Relaxed crystal structures

CoTaN2 (R-3m), relaxed in r2SCAN:
{"group": "R-3m", "cell": {"a": 3.131, "c": 17.509}, "sites": [["Co", "3a", 0, 0, 0], ["Ta", "3b", 0, 0, 0.5], ["N", "6c", 0, 0, 0.1059]]}

LaCoN2 (I-42d), relaxed in r2SCAN:
{"group": "I-42d", "cell": {"a": 5.736, "c": 6.425}, "sites": [["Co", "4a", 0, 0, 0], ["La", "4b", 0, 0, 0.5], ["N", "8d", 0.1599, 0.25, 0.125]]}

CaCoC2 (Cmcm), relaxed in r2SCAN:
{"group": "Cmcm", "cell": {"a": 4.486, "b": 5.779, "c": 7.728}, "sites": [["Ca", "4a", 0, 0, 0], ["Co", "4c", 0, 0.6144, 0.25], ["C", "8g", 0.1513, 0.2958, 0.25]]}

ThCoH2 (Cmcm), relaxed in r2SCAN:
{"group": "Cmcm", "cell": {"a": 3.805, "b": 11.484, "c": 4.701}, "sites": [["Th", "4c", 0, 0.1285, 0.25], ["Co", "4c", 0, 0.421, 0.25], ["H", "8f", 0, 0.3131, 0.4904]]}

HfCoH2 (Cmcm), relaxed in r2SCAN:
{"group": "Cmcm", "cell": {"a": 3.314, "b": 10.357, "c": 4.315}, "sites": [["Hf", "4c", 0, 0.131, 0.25], ["Co", "4c", 0, 0.4249, 0.25], ["H", "8f", 0, 0.3092, 0.499]]}

ZrCoH2 (Cmcm), relaxed in r2SCAN:
{"group": "Cmcm", "cell": {"a": 3.372, "b": 10.46, "c": 4.376}, "sites": [["Zr", "4c", 0, 0.1339, 0.25], ["Co", "4c", 0, 0.4265, 0.25], ["H", "8f", 0, 0.3113, 0.4975]]}

ThCoH2 (P63/mmc), relaxed in r2SCAN:
{"group": "P6_3/mmc", "cell": {"a": 4.101, "c": 7.148}, "sites": [["Th", "2a", 0, 0, 0], ["Co", "2c", "1/3", "2/3", 0.25], ["H", "4f", "1/3", "2/3", 0.0323]]}

HfCoH2 (Pnma), relaxed in r2SCAN:
{"group": "Pnma", "cell": {"a": 6.235, "b": 4.368, "c": 5.409}, "sites": [["Hf", "4c", 0.1869, 0.25, 0.1517], ["Co", "4c", 0.0427, 0.25, 0.6503], ["H", "8d", 0.0972, 0.5079, 0.8507]]}
